Relaxed crystal structures

CsAgCl3 (I4/mmm), relaxed in r2SCAN+rVV10:
{"group": "I4/mmm", "cell": {"a": 7.201, "c": 10.356}, "sites": [["Cs", "4d", 0, 0.5, 0.25], ["Ag", "2a", 0, 0, 0], ["Ag", "2b", 0, 0, 0.5], ["Cl", "8h", 0.2425, 0.2425, 0], ["Cl", "4e", 0, 0, 0.2648]]}

Cs2AgCl4 (I4/mmm), relaxed in r2SCAN+rVV10:
{"group": "I4/mmm", "cell": {"a": 5.1, "c": 16.901}, "sites": [["Cs", "4e", 0, 0, 0.3574], ["Ag", "2a", 0, 0, 0], ["Cl", "4c", 0, 0.5, 0], ["Cl", "4e", 0, 0, 0.1536]]}

Li3TlCl2 (P-3m1), relaxed in r2SCAN+rVV10:
{"group": "P-3m1", "cell": {"a": 3.486, "c": 10.734}, "sites": [["Tl", "1a", 0, 0, 0], ["Li", "2d", "1/3", "2/3", 0.224], ["Cl", "2d", "2/3", "1/3", 0.3611], ["Li", "1b", 0, 0, 0.5]]}

Tl2Mg3Cl6 (P-3m1), relaxed in r2SCAN+rVV10:
{"group": "P-3m1", "cell": {"a": 3.569, "c": 24.271}, "sites": [["Mg", "1a", 0, 0, 0], ["Mg", "2c", 0, 0, 0.2425], ["Cl", "2d", "1/3", "2/3", 0.0572], ["Cl", "2d", "2/3", "1/3", 0.1853], ["Cl", "2d", "1/3", "2/3", 0.2998], ["Tl", "2d", "2/3", "1/3", 0.4431]]}

AgAlCl5 (I-4), relaxed in r2SCAN+rVV10:
{"group": "I-4", "cell": {"a": 8.216, "c": 4.865}, "sites": [["Ag", "2a", 0, 0, 0], ["Cl", "2b", 0, 0, 0.5], ["Al", "2c", 0, 0.5, 0.25], ["Cl", "8g", 0.1033, 0.3089, 0.0018]]}

AgGaCl5 (I-4), relaxed in r2SCAN+rVV10:
{"group": "I-4", "cell": {"a": 8.24, "c": 4.86}, "sites": [["Ag", "2a", 0, 0, 0], ["Cl", "2b", 0, 0, 0.5], ["Ga", "2c", 0, 0.5, 0.25], ["Cl", "8g", 0.1055, 0.3067, -0.0032]]}

CdGaCl5 (I-4), relaxed in r2SCAN+rVV10:
{"group": "I-4", "cell": {"a": 8.246, "c": 5.039}, "sites": [["Cd", "2a", 0, 0, 0], ["Ga", "2c", 0, 0.5, 0.25], ["Cl", "2b", 0, 0, 0.5], ["Cl", "8g", 0.1056, 0.31, 0.9994]]}

AgGaCl5 (C2), relaxed in r2SCAN+rVV10:
{"group": "C2", "cell": {"a": 11.566, "b": 4.875, "c": 7.826, "beta": 130.65}, "sites": [["Ag", "2a", 0, 0, 0], ["Ga", "2b", 0, 0.7467, 0.5], ["Cl", "2a", 0, 0.5022, 0], ["Cl", "4c", 0.1004, 0.016, 0.7985], ["Cl", "4c", 0.1877, 0.5111, 0.5805]]}

Ag2ZnCl6 (C222), relaxed in r2SCAN+rVV10:
{"group": "C222", "cell": {"a": 5.915, "b": 14.231, "c": 4.976}, "sites": [["Zn", "2a", 0, 0, 0], ["Ag", "4k", 0.25, 0.25, 0.2426], ["Cl", "4k", 0.25, 0.25, 0.7448], ["Cl", "8l", 0.25, 0.0813, 0.2585]]}

Ag2BeCl6 (C222), relaxed in r2SCAN+rVV10:
{"group": "C222", "cell": {"a": 5.824, "b": 13.792, "c": 4.987}, "sites": [["Be", "2a", 0, 0, 0], ["Ag", "4k", 0.25, 0.25, 0.2222], ["Cl", "4k", 0.25, 0.25, 0.7256], ["Cl", "8l", 0.2237, 0.0757, 0.2353]]}

Ag2BeCl6 (C2), relaxed in r2SCAN+rVV10:
{"group": "C2", "cell": {"a": 13.976, "b": 4.915, "c": 7.249, "beta": 128.31}, "sites": [["Be", "2a", 0, 0, 0], ["Ag", "4c", 0.3236, 0.2462, 0.2343], ["Cl", "4c", 0.3349, 0.7465, 0.2652], ["Cl", "4c", 0.1492, 0.2321, 0.231], ["Cl", "4c", 0.9956, 0.7535, 0.2256]]}

Ag2ZnCl6 (C2), relaxed in r2SCAN+rVV10:
{"group": "C2", "cell": {"a": 14.411, "b": 4.919, "c": 7.474, "beta": 128.4}, "sites": [["Zn", "2a", 0, 0, 0], ["Ag", "4c", 0.3256, 0.2382, 0.2405], ["Cl", "4c", 0.3318, 0.7381, 0.2537], ["Cl", "4c", 0.1639, 0.2469, 0.258], ["Cl", "4c", 0.995, 0.7258, 0.2425]]}

Ag2ZnCl6 (C2/m), relaxed in r2SCAN+rVV10:
{"group": "C2/m", "cell": {"a": 20.534, "b": 3.527, "c": 5.717, "beta": 95.75}, "sites": [["Zn", "2a", 0, 0, 0], ["Ag", "4i", 0.6636, 0, 0.0214], ["Cl", "4i", 0.5454, 0, 0.2505], ["Cl", "4i", 0.1076, 0, 0.7716], ["Cl", "4i", 0.2194, 0, 0.2659]]}

Ag2ZnCl6 (P1), relaxed in r2SCAN+rVV10:
{"group": "P1", "cell": {"a": 7.601, "b": 7.654, "c": 7.646, "alpha": 104.46, "beta": 75.6, "gamma": 89.9}, "sites": [["Ag", "1a", 0, 0, 0], ["Ag", "1a", 0.4965, -0.0103, -0.0001], ["Ag", "1a", 0.4988, 0.4991, 0.0003], ["Ag", "1a", -0.0047, 0.4882, -0.0001], ["Zn", "1a", 0.1221, 0.1179, 0.4996], ["Zn", "1a", 0.6236, 0.6207, 0.4989], ["Cl", "1a", 0.2446, 0.7763, 0.0015], ["Cl", "1a", 0.7452, 0.2127, -0.0007], ["Cl", "1a", 0.7501, 0.7132, 0.002], ["Cl", "1a", 0.2506, 0.2752, -0.0008], ["Cl", "1a", 0.9047, 0.0805, 0.3385], ["Cl", "1a", 0.4202, 0.0789, 0.3385], ["Cl", "1a", 0.4058, 0.5775, 0.3385], ["Cl", "1a", 0.9217, 0.5764, 0.3384], ["Cl", "1a", 0.0827, 0.9032, 0.6614], ["Cl", "1a", 0.5851, 0.9157, 0.6614], ["Cl", "1a", 0.5789, 0.4066, 0.6622], ["Cl", "1a", 0.0808, 0.4144, 0.6615]]}
